Relaxed structures from a DFT study of an O dangling bond (backed by one Hf) near the interface of amorphous HfO2 on monolayer WS2

They can include metastable forms and reference structures, such as a clean host or a free molecule. Learned potentials proposed many of the starting structures, and made any amorphous part.

A reaction's end (H10Hf46O96S32W16), relaxed in r2SCAN+rVV10:
200
Lattice="12.6808 0 0 0 10.9819 0 0 0 19.6542" pbc="T T T"
S 1.398 1.38 1.515
S 4.543 1.386 1.524
S 7.71 1.382 1.488
S 10.912 1.386 1.509
S 2.972 4.122 1.541
S 6.125 4.122 1.501
S 9.322 4.109 1.491
S 12.503 4.11 1.496
S 1.408 6.87 1.494
S 4.535 6.89 1.536
S 7.712 6.871 1.478
S 10.909 6.857 1.456
S 2.989 9.632 1.511
S 6.131 9.63 1.526
S 9.319 9.641 1.491
S 12.511 9.627 1.468
W 7.724 3.215 3.05
W 9.311 5.957 3.028
W 12.496 5.952 3.04
W 7.724 8.699 3.048
W 10.922 8.695 3.014
W 2.968 0.468 3.093
W 6.138 0.473 3.081
W 9.305 0.478 3.05
W 12.49 0.455 3.065
W 1.388 3.204 3.094
W 4.559 3.211 3.092
W 10.908 3.218 3.068
W 2.972 5.958 3.091
W 6.139 5.958 3.06
W 1.397 8.7 3.054
W 4.559 8.711 3.092
S 1.364 1.365 4.644
S 7.728 1.394 4.627
S 10.881 1.376 4.624
S 6.158 4.136 4.631
S 9.31 4.141 4.614
S 12.481 4.146 4.633
S 1.381 6.874 4.631
S 4.57 6.871 4.647
S 7.733 6.871 4.602
S 10.899 6.865 4.568
S 2.963 9.61 4.648
S 6.161 9.617 4.647
S 9.332 9.596 4.567
S 12.488 9.592 4.598
S 4.557 1.381 4.659
S 2.978 4.128 4.665
H 9.01 10.094 6.704
H 9.308 7.604 6.787
H 11.282 7.462 6.955
O 2.456 2.04 7.241
H 8.993 3.415 7.182
O 11.859 10.654 7.279
O 12.02 2.582 7.356
H 6.258 5.437 7.447
H 9.476 7.238 7.418
O 12.151 7.519 7.372
O 9.109 10.783 7.371
Hf 10.688 1.194 7.569
O 1.559 4.766 7.627
O 6.674 6.307 7.576
O 3.608 6.627 7.638
O 5.295 3.881 7.797
O 4.276 9.794 7.843
O 8.913 2.814 7.943
O 1.876 9.777 7.988
Hf 3.066 0.525 8.341
O 5.134 1.099 8.281
Hf 3.562 4.734 8.281
Hf 1.008 2.857 8.357
O 10.974 5.002 8.377
Hf 12.625 9.29 8.429
O 7.522 8.976 8.514
Hf 0.075 5.826 8.591
Hf 6.555 2.597 8.678
Hf 3.227 8.217 8.663
Hf 5.943 10.215 8.874
O 1.273 7.508 9.098
O 7.467 0.682 9.27
O 1.006 1.114 9.316
Hf 7.154 7.043 9.293
O 10.668 8.834 9.432
Hf 9.065 10.052 9.431
O 10.439 0.715 9.465
O 9.064 6.421 9.473
O 2.952 3.197 9.592
O 7.433 4.404 9.583
Hf 9.569 4.393 9.646
O 5.256 8.081 9.604
O 0.571 4.261 9.928
O 3.664 5.561 10.166
O 3.135 0.183 10.344
O 0.41 9.701 10.385
O 5.913 2.542 10.544
O 12.152 6.546 10.471
O 11.095 3.188 10.601
O 3.026 8.292 10.801
O 5.757 10.574 10.807
O 8.408 8.538 10.879
O 8.53 2.659 11.033
Hf 10.179 7.348 10.975
O 6.463 6.228 11.125
Hf 1.134 0.524 11.213
Hf 0.848 7.933 11.207
Hf 10.281 1.567 11.348
Hf 4.577 6.96 11.337
O 8.846 10.929 11.338
Hf 7.073 1.071 11.45
O 10.225 5.332 11.415
Hf 2.897 3.999 11.451
Hf 6.806 4.167 11.579
Hf 12.168 4.673 11.66
Hf 4.003 10.181 11.881
O 1.485 5.448 11.986
O 1.756 2.309 12.11
O 12.013 0.761 12.231
O 11.606 8.266 12.16
O 4.841 4.276 12.291
O 5.213 8.601 12.511
O 2.04 10.245 12.517
Hf 8.232 9.3 12.79
O 9.252 7.395 13.018
O 4.504 0.624 13.082
O 6.822 2.445 13.061
O 8.164 4.686 13.055
O 1.481 7.891 13.067
O 3.729 6.563 13.182
O 7.109 10.884 13.208
O 9.778 1.7 13.327
O 12.278 3.582 13.393
O 9.927 9.834 13.553
O 2.757 4.031 13.699
O 12.167 6.155 13.674
Hf 1.765 6.078 14.018
Hf 11.034 7.943 14.093
Hf 11.153 0.366 14.172
Hf 1.305 2.601 14.166
O 5.997 5.964 14.22
Hf 8.509 3.026 14.306
Hf 8.032 6.291 14.417
Hf 5.012 7.765 14.365
O 7.168 8.325 14.424
Hf 1.585 9.458 14.413
Hf 5.87 0.896 14.475
Hf 4.614 4.478 14.466
O 12.226 9.589 14.592
O 1.691 0.551 14.696
O 3.539 9.109 14.867
O 4.765 2.515 15.156
Hf 11.541 4.785 15.194
O 9.972 6.173 15.159
O 0.918 4.569 15.348
O 12.419 1.77 15.379
O 1.359 7.539 15.411
O 10.16 3.277 15.489
O 7.788 4.534 15.535
O 3.41 5.819 15.509
O 7.5 1.798 15.562
O 5.692 10.302 15.695
O 10.156 0.548 15.845
O 9.888 8.72 15.909
O 2.247 2.606 16.136
O 11.963 6.574 16.418
O 5.228 7.803 16.394
O 7.831 6.933 16.5
O 5.27 4.51 16.629
Hf 7.07 8.899 16.619
Hf 1.262 0.732 16.745
O 1.625 9.681 16.676
Hf 3.881 9.52 16.878
Hf 11.198 2.103 17.068
Hf 4.215 2.477 17.122
Hf 10.144 7.117 17.132
O 11.804 4.106 17.187
O 8.057 10.537 17.199
O 3.325 0.543 17.326
Hf 1.207 3.998 17.319
Hf 0.805 7.741 17.273
O 12.048 0.135 17.441
Hf 7.18 5.077 17.354
Hf 10.234 10.19 17.39
Hf 7.726 1.568 17.53
Hf 3.787 6 17.473
O 3.05 7.924 17.835
O 5.781 1.584 17.945
O 1.602 5.937 17.876
O 0.525 2.228 18.041
O 11.573 8.47 17.965
O 3.23 4.013 18.081
O 9.725 1.289 18.228
O 7.811 3.448 18.175
O 5.636 9.441 18.173
O 9.151 5.666 18.256
O 8.912 8.508 18.276
O 5.659 6.109 18.538
H 5.832 10.309 18.559
H 9.527 4.875 18.658
H 5.82 6.928 19.021
H 8.78 8.322 19.211

A reaction's end (H10Hf46O96S32W16), relaxed in r2SCAN+rVV10:
200
Lattice="12.6808 0 0 0 10.9819 0 0 0 19.6542" pbc="T T T"
S 1.396 1.39 1.512
S 4.543 1.397 1.521
S 7.709 1.393 1.486
S 10.91 1.397 1.508
S 2.97 4.131 1.536
S 6.125 4.131 1.497
S 9.321 4.119 1.491
S 12.501 4.12 1.493
S 1.405 6.881 1.49
S 4.534 6.9 1.531
S 7.713 6.88 1.475
S 10.907 6.867 1.454
S 2.987 9.644 1.506
S 6.132 9.642 1.521
S 12.509 9.638 1.466
S 9.319 9.651 1.488
W 9.304 0.488 3.049
W 7.722 3.225 3.049
W 9.31 5.966 3.027
W 12.494 5.962 3.038
W 1.396 8.71 3.05
W 7.723 8.709 3.045
W 10.921 8.705 3.012
W 2.967 0.479 3.089
W 6.137 0.483 3.078
W 12.489 0.465 3.062
W 1.387 3.214 3.09
W 4.559 3.222 3.089
W 10.907 3.228 3.067
W 2.969 5.966 3.085
W 6.139 5.966 3.055
W 4.558 8.724 3.085
S 1.363 1.376 4.641
S 7.726 1.404 4.626
S 10.88 1.385 4.623
S 6.155 4.147 4.632
S 9.309 4.151 4.613
S 12.481 4.156 4.631
S 1.38 6.885 4.627
S 4.568 6.882 4.634
S 7.731 6.88 4.599
S 10.899 6.876 4.566
S 2.963 9.621 4.643
S 6.159 9.627 4.643
S 9.331 9.606 4.565
S 12.488 9.602 4.595
S 4.556 1.392 4.656
S 2.977 4.138 4.66
H 9.005 10.11 6.704
H 9.294 7.605 6.774
H 11.283 7.457 6.961
O 2.458 2.023 7.243
H 9.009 3.418 7.178
H 5.648 6.534 7.282
O 11.87 10.655 7.285
O 12.036 2.585 7.352
H 9.469 7.254 7.412
O 12.155 7.514 7.374
O 9.12 10.798 7.369
Hf 10.701 1.201 7.571
O 1.583 4.766 7.631
O 6.556 6.417 7.605
O 3.709 6.625 7.638
O 5.237 3.79 7.796
O 4.284 9.771 7.846
O 8.933 2.819 7.94
O 1.885 9.759 7.991
Hf 3.074 0.509 8.34
O 5.131 1.077 8.292
Hf 3.579 4.713 8.294
Hf 1.021 2.848 8.361
O 10.978 4.997 8.37
Hf 12.631 9.284 8.428
O 7.529 9.004 8.518
Hf 0.081 5.815 8.586
Hf 6.548 2.613 8.671
Hf 3.239 8.206 8.675
Hf 5.944 10.221 8.887
O 1.295 7.485 9.089
O 7.47 0.689 9.277
O 1.004 1.107 9.319
Hf 7.163 7.071 9.319
O 9.064 6.422 9.445
O 10.668 8.838 9.428
Hf 9.068 10.066 9.428
O 10.446 0.723 9.466
O 2.948 3.189 9.604
O 7.437 4.403 9.579
Hf 9.569 4.39 9.636
O 5.265 8.089 9.631
O 0.572 4.258 9.928
O 3.667 5.559 10.172
O 3.135 0.168 10.344
O 0.42 9.686 10.384
O 5.913 2.546 10.546
O 12.153 6.546 10.459
O 11.095 3.19 10.601
O 3.029 8.281 10.808
O 5.761 10.578 10.822
O 8.4 8.532 10.87
O 8.535 2.662 11.04
Hf 10.181 7.351 10.961
O 6.468 6.226 11.14
Hf 1.136 0.515 11.215
Hf 0.857 7.918 11.205
O 8.851 10.927 11.339
Hf 7.078 1.077 11.447
Hf 10.284 1.57 11.351
O 10.222 5.338 11.403
Hf 4.581 6.947 11.352
Hf 2.895 3.998 11.457
Hf 6.809 4.166 11.577
Hf 12.164 4.675 11.657
Hf 4.006 10.176 11.885
O 1.484 5.452 11.984
O 1.758 2.302 12.112
O 12.014 0.756 12.231
O 11.604 8.257 12.153
O 4.84 4.285 12.293
O 5.217 8.598 12.516
O 2.043 10.24 12.521
Hf 8.228 9.299 12.787
O 9.248 7.394 13.011
O 4.497 0.616 13.093
O 6.82 2.446 13.063
O 8.167 4.685 13.057
O 1.475 7.887 13.069
O 3.727 6.565 13.196
O 7.112 10.887 13.209
O 9.78 1.698 13.33
O 12.277 3.581 13.388
O 9.924 9.831 13.551
O 2.754 4.03 13.698
O 12.164 6.152 13.675
Hf 1.761 6.075 14.022
Hf 11.029 7.941 14.086
Hf 11.151 0.361 14.173
Hf 1.302 2.597 14.165
O 5.995 5.965 14.227
Hf 8.508 3.024 14.306
Hf 8.031 6.29 14.416
Hf 5.016 7.769 14.372
O 7.171 8.325 14.426
Hf 1.583 9.454 14.415
Hf 5.87 0.893 14.475
Hf 4.612 4.478 14.469
O 12.224 9.584 14.588
O 1.688 0.547 14.697
O 3.536 9.104 14.873
O 4.766 2.515 15.156
Hf 11.539 4.783 15.196
O 9.972 6.176 15.157
O 0.914 4.564 15.348
O 12.417 1.769 15.377
O 1.356 7.535 15.414
O 10.158 3.277 15.49
O 7.789 4.534 15.536
O 3.402 5.808 15.517
O 7.5 1.798 15.563
O 5.692 10.295 15.692
O 10.155 0.545 15.845
O 9.889 8.72 15.909
O 2.246 2.602 16.134
O 11.962 6.564 16.427
O 5.228 7.801 16.401
O 7.831 6.932 16.501
O 5.269 4.507 16.632
Hf 7.07 8.898 16.622
Hf 1.262 0.729 16.746
O 1.622 9.678 16.679
Hf 3.878 9.516 16.882
Hf 11.198 2.1 17.068
Hf 4.215 2.473 17.122
Hf 10.143 7.116 17.132
O 11.804 4.101 17.188
O 8.056 10.536 17.202
O 3.324 0.54 17.327
Hf 1.206 3.994 17.318
Hf 0.804 7.736 17.276
O 12.047 0.132 17.44
Hf 7.18 5.076 17.354
Hf 10.233 10.188 17.39
Hf 7.726 1.567 17.531
Hf 3.785 5.994 17.478
O 3.048 7.919 17.838
O 5.781 1.579 17.945
O 1.602 5.932 17.881
O 0.526 2.225 18.041
O 11.572 8.469 17.965
O 3.229 4.006 18.083
O 9.724 1.288 18.228
O 7.809 3.447 18.177
O 5.635 9.445 18.174
O 9.151 5.664 18.255
O 8.912 8.506 18.278
O 5.659 6.105 18.541
H 5.829 10.316 18.552
H 9.529 4.872 18.656
H 5.82 6.926 19.022
H 8.78 8.319 19.212

A reaction's end (H10Hf46O96S32W16), relaxed in r2SCAN+rVV10:
200
Lattice="12.6808 0 0 0 10.9819 0 0 0 19.6542" pbc="T T T"
S 10.783 7.008 1.446
S 12.38 9.789 1.442
S 1.267 1.538 1.491
S 7.608 1.549 1.457
S 4.416 1.551 1.472
S 10.793 1.551 1.504
S 2.838 4.273 1.497
S 6.015 4.275 1.473
S 9.208 4.262 1.491
S 12.367 4.266 1.489
S 1.265 7.025 1.458
S 4.418 7.04 1.479
S 7.6 7.022 1.452
S 2.859 9.791 1.465
S 6.013 9.796 1.477
S 9.201 9.804 1.458
W 6.017 0.644 3.024
W 9.186 0.633 3.032
W 12.371 0.61 3.049
W 4.435 3.37 3.048
W 7.604 3.371 3.035
W 2.844 6.112 3.035
W 6.016 6.116 3.025
W 9.188 6.112 3.018
W 12.367 6.11 3.03
W 1.274 8.857 3.015
W 4.436 8.868 3.036
W 7.602 8.86 3.007
W 10.796 8.852 2.992
W 2.848 0.627 3.051
W 1.265 3.36 3.07
W 10.786 3.372 3.073
S 9.2 9.747 4.537
S 1.257 1.52 4.62
S 4.439 1.541 4.611
S 7.597 1.544 4.601
S 10.761 1.516 4.622
S 2.862 4.29 4.622
S 6.024 4.297 4.599
S 9.181 4.298 4.611
S 12.367 4.302 4.627
S 1.27 7.033 4.595
S 4.428 7.025 4.585
S 7.606 7.038 4.576
S 10.767 7.033 4.566
S 12.371 9.74 4.569
S 2.849 9.768 4.603
S 6.033 9.803 4.574
H 5.674 8.439 6.574
H 9.005 10.065 6.716
H 5.943 7.773 6.779
H 11.256 7.393 6.995
O 2.488 2.002 7.247
H 9.005 3.377 7.2
O 12.051 2.531 7.347
O 11.875 10.616 7.291
O 12.133 7.467 7.394
O 9.133 10.741 7.39
H 6.336 5.311 7.516
Hf 10.707 1.158 7.58
O 1.594 4.726 7.641
O 6.796 6.167 7.617
O 3.651 6.575 7.663
O 5.34 3.832 7.823
O 4.282 9.777 7.89
O 8.936 2.766 7.954
O 1.895 9.744 8
O 5.18 1.051 8.293
Hf 3.599 4.68 8.3
Hf 3.096 0.498 8.369
Hf 1.032 2.815 8.355
O 11.015 4.931 8.385
Hf 12.646 9.247 8.433
O 7.581 8.91 8.537
Hf 0.104 5.777 8.603
Hf 6.596 2.537 8.697
Hf 3.246 8.179 8.666
Hf 5.985 10.149 8.881
O 1.294 7.471 9.091
O 7.503 0.621 9.292
O 1.036 1.079 9.328
Hf 7.226 6.972 9.323
Hf 9.106 10 9.449
O 10.467 0.675 9.477
O 9.134 6.377 9.477
O 10.71 8.792 9.453
O 2.986 3.141 9.606
O 7.484 4.355 9.618
O 5.306 8.02 9.592
Hf 9.615 4.344 9.662
O 0.595 4.21 9.929
O 3.713 5.496 10.188
O 3.164 0.155 10.372
O 0.44 9.664 10.388
O 12.199 6.497 10.49
O 5.953 2.485 10.562
O 11.13 3.134 10.621
O 3.063 8.25 10.79
O 5.785 10.514 10.81
O 8.451 8.476 10.899
Hf 10.227 7.297 10.994
O 8.564 2.595 11.055
O 6.506 6.176 11.149
Hf 1.167 0.482 11.222
Hf 0.883 7.902 11.212
Hf 4.622 6.925 11.325
Hf 10.315 1.514 11.366
O 10.269 5.282 11.43
O 8.884 10.87 11.357
Hf 7.107 1.009 11.464
Hf 2.955 3.937 11.473
Hf 6.852 4.106 11.604
Hf 12.213 4.619 11.674
Hf 4.035 10.142 11.899
O 1.53 5.369 11.999
O 1.793 2.258 12.126
O 12.05 0.71 12.248
O 11.652 8.222 12.177
O 4.891 4.191 12.317
O 5.239 8.552 12.519
O 2.067 10.187 12.521
Hf 8.276 9.242 12.807
O 9.3 7.339 13.035
O 4.546 0.584 13.091
O 6.87 2.383 13.082
O 8.215 4.626 13.073
O 1.529 7.831 13.067
O 3.772 6.497 13.165
O 7.14 10.819 13.218
O 9.817 1.642 13.347
O 12.315 3.526 13.41
O 9.968 9.778 13.572
O 2.803 3.971 13.72
O 12.208 6.099 13.677
Hf 1.812 6.021 14.021
Hf 11.079 7.886 14.112
Hf 11.194 0.309 14.188
Hf 1.344 2.546 14.178
O 6.041 5.9 14.225
Hf 8.553 2.969 14.327
Hf 8.073 6.235 14.43
Hf 5.041 7.693 14.364
O 7.202 8.266 14.427
Hf 1.625 9.4 14.418
Hf 5.915 0.845 14.489
Hf 4.661 4.413 14.478
O 12.269 9.533 14.608
O 1.73 0.496 14.704
O 3.584 9.061 14.865
O 4.808 2.456 15.177
Hf 11.584 4.732 15.201
O 10.012 6.115 15.173
O 12.459 1.715 15.392
O 0.962 4.518 15.358
O 1.407 7.484 15.412
O 10.203 3.223 15.505
O 3.466 5.783 15.503
O 7.541 1.742 15.582
O 7.827 4.481 15.552
O 5.733 10.258 15.714
O 10.197 0.492 15.86
O 9.925 8.666 15.924
O 2.286 2.549 16.148
O 12.007 6.531 16.41
O 5.267 7.75 16.388
O 7.87 6.883 16.51
O 5.308 4.458 16.642
Hf 7.111 8.846 16.616
O 1.667 9.627 16.678
Hf 1.3 0.677 16.754
Hf 3.924 9.467 16.878
Hf 11.238 2.052 17.08
Hf 4.253 2.417 17.141
Hf 10.19 7.064 17.143
O 11.845 4.06 17.196
O 8.095 10.479 17.22
O 3.363 0.487 17.337
Hf 1.248 3.945 17.327
Hf 0.851 7.69 17.277
Hf 7.214 5.029 17.365
Hf 10.275 10.137 17.407
O 12.089 0.082 17.455
Hf 3.827 5.949 17.476
Hf 7.762 1.513 17.552
O 3.092 7.873 17.835
O 1.645 5.885 17.882
O 5.818 1.528 17.967
O 0.561 2.178 18.048
O 11.626 8.415 17.971
O 3.27 3.959 18.088
O 9.762 1.237 18.238
O 7.843 3.399 18.186
O 5.683 9.356 18.175
O 9.189 5.616 18.26
O 8.976 8.454 18.298
O 5.689 6.08 18.542
H 5.886 10.209 18.588
H 9.565 4.822 18.657
H 5.847 6.921 18.99
H 8.834 8.242 19.226

A reaction's end (H10Hf46O96S32W16), relaxed in r2SCAN+rVV10:
200
Lattice="12.6808 0 0 0 10.9819 0 0 0 19.6542" pbc="T T T"
S 7.736 1.365 1.424
S 1.391 1.336 1.528
S 10.913 1.34 1.522
S 4.511 1.364 1.472
S 2.956 4.089 1.53
S 6.122 4.099 1.49
S 9.329 4.081 1.486
S 12.498 4.08 1.507
S 1.394 6.84 1.51
S 10.902 6.826 1.479
S 7.706 6.861 1.519
S 3 9.583 1.542
S 6.129 9.551 1.539
S 9.292 9.578 1.526
S 12.505 9.589 1.5
S 4.537 6.879 1.574
W 9.275 0.449 3.04
W 6.146 0.454 2.95
W 7.724 3.171 3.025
W 9.31 5.908 3.042
W 10.913 8.652 3.043
W 2.982 0.437 3.089
W 12.489 0.419 3.087
W 1.385 3.166 3.097
W 4.553 3.171 3.067
W 10.901 3.18 3.071
W 2.957 5.908 3.091
W 6.141 5.908 3.078
W 12.485 5.917 3.062
W 1.397 8.659 3.078
W 7.67 8.661 3.136
W 4.594 8.683 3.167
S 4.609 1.313 4.611
S 7.676 1.326 4.591
S 10.852 1.336 4.623
S 6.155 4.069 4.616
S 9.295 4.079 4.616
S 12.476 4.102 4.638
S 1.379 6.829 4.647
S 7.739 6.793 4.638
S 10.88 6.824 4.598
S 9.328 9.572 4.591
S 12.486 9.556 4.616
S 1.382 1.331 4.655
S 2.984 4.076 4.66
S 4.554 6.795 4.652
S 2.954 9.589 4.672
S 6.155 9.37 4.934
H 6.163 8.241 5.803
H 8.961 10.088 6.662
H 11.303 7.463 6.875
H 8.946 3.395 7.143
O 11.992 2.567 7.338
O 11.866 10.677 7.281
O 2.574 2.316 7.398
O 12.122 7.537 7.384
O 9.1 10.741 7.362
Hf 10.645 1.182 7.5
H 6.279 5.381 7.528
H 4.736 6.642 7.478
O 6.418 6.34 7.649
O 1.565 4.806 7.679
O 3.756 6.576 7.664
O 5.325 3.835 7.812
O 8.887 2.824 7.931
O 4.255 9.825 7.864
O 1.881 9.835 8.029
O 5.142 1.112 8.31
Hf 3.525 4.452 8.326
Hf 3.084 0.617 8.374
Hf 0.903 2.893 8.395
O 11.002 4.973 8.37
Hf 12.615 9.314 8.42
O 7.509 8.954 8.504
Hf 0.067 5.86 8.584
Hf 6.617 2.581 8.689
Hf 3.199 8.287 8.695
Hf 5.943 10.215 8.875
O 1.292 7.529 9.052
O 7.472 0.666 9.258
O 1.038 1.14 9.3
Hf 7.177 7.036 9.334
O 10.408 0.732 9.418
O 9.085 6.437 9.415
O 10.679 8.853 9.436
Hf 9.06 10.047 9.408
Hf 9.582 4.395 9.629
O 7.44 4.452 9.572
O 5.236 8.093 9.588
O 3.011 3.111 9.735
O 0.57 4.268 9.935
O 3.662 5.511 10.155
O 3.156 0.179 10.34
O 0.419 9.722 10.377
O 5.945 2.547 10.546
O 12.169 6.56 10.461
O 11.105 3.191 10.595
O 3.012 8.308 10.774
O 5.774 10.569 10.811
O 8.393 8.517 10.861
O 8.536 2.66 10.982
Hf 10.186 7.359 10.963
O 6.459 6.243 11.139
Hf 1.151 0.542 11.216
Hf 0.836 7.956 11.21
Hf 10.287 1.56 11.316
Hf 4.559 6.951 11.307
O 8.847 10.918 11.321
O 10.228 5.346 11.386
Hf 7.084 1.07 11.46
Hf 2.934 4.015 11.538
Hf 6.824 4.168 11.588
Hf 12.171 4.68 11.674
Hf 4.026 10.203 11.906
O 1.48 5.442 12.003
O 1.764 2.311 12.139
O 11.605 8.276 12.145
O 12.018 0.765 12.199
O 4.877 4.259 12.324
O 5.192 8.593 12.497
O 2.053 10.262 12.51
Hf 8.23 9.294 12.785
O 8.186 4.688 13.048
O 9.261 7.398 13.006
O 4.541 0.66 13.067
O 6.857 2.447 13.055
O 3.72 6.552 13.14
O 1.486 7.905 13.055
O 7.121 10.884 13.212
O 9.778 1.711 13.293
O 12.28 3.59 13.395
O 9.924 9.839 13.539
O 2.775 4.035 13.73
O 12.165 6.165 13.665
Hf 1.769 6.093 14.026
Hf 11.031 7.954 14.098
Hf 11.148 0.38 14.157
Hf 1.308 2.606 14.184
O 6.005 5.965 14.205
Hf 8.523 3.033 14.317
Hf 8.037 6.3 14.417
Hf 5.002 7.75 14.358
O 7.162 8.324 14.408
Hf 1.587 9.472 14.414
Hf 5.896 0.905 14.494
Hf 4.636 4.481 14.501
O 12.229 9.608 14.559
O 1.704 0.561 14.696
O 3.544 9.116 14.848
O 4.774 2.51 15.17
Hf 11.547 4.798 15.2
O 9.976 6.18 15.156
O 12.422 1.774 15.37
O 0.927 4.585 15.351
O 1.344 7.556 15.401
O 10.174 3.283 15.48
O 7.785 4.544 15.526
O 3.439 5.877 15.489
O 7.511 1.808 15.571
O 5.688 10.311 15.688
O 10.162 0.555 15.826
O 9.916 8.719 15.889
O 2.244 2.613 16.141
O 11.966 6.578 16.422
O 5.227 7.813 16.383
O 7.839 6.943 16.49
O 5.274 4.529 16.611
Hf 7.063 8.901 16.632
Hf 1.264 0.739 16.749
O 1.625 9.69 16.661
Hf 3.884 9.531 16.871
Hf 11.204 2.107 17.067
Hf 4.215 2.475 17.136
Hf 10.15 7.128 17.14
O 11.809 4.111 17.182
O 8.062 10.544 17.156
O 3.325 0.549 17.323
Hf 1.21 4.007 17.328
Hf 0.807 7.753 17.277
O 12.052 0.137 17.421
Hf 7.194 5.088 17.36
Hf 10.236 10.199 17.379
Hf 3.795 6.02 17.477
Hf 7.729 1.566 17.554
O 3.047 7.937 17.819
O 5.782 1.592 17.945
O 1.61 5.95 17.862
O 0.522 2.232 18.035
O 11.576 8.48 17.957
O 7.834 3.452 18.147
O 3.235 4.03 18.063
O 9.734 1.276 18.212
O 9.149 5.677 18.249
O 5.63 9.456 18.158
O 8.913 8.53 18.256
O 5.662 6.089 18.528
H 5.816 10.301 18.594
H 9.517 4.918 18.719
H 5.812 6.768 19.198
H 8.794 8.423 19.208
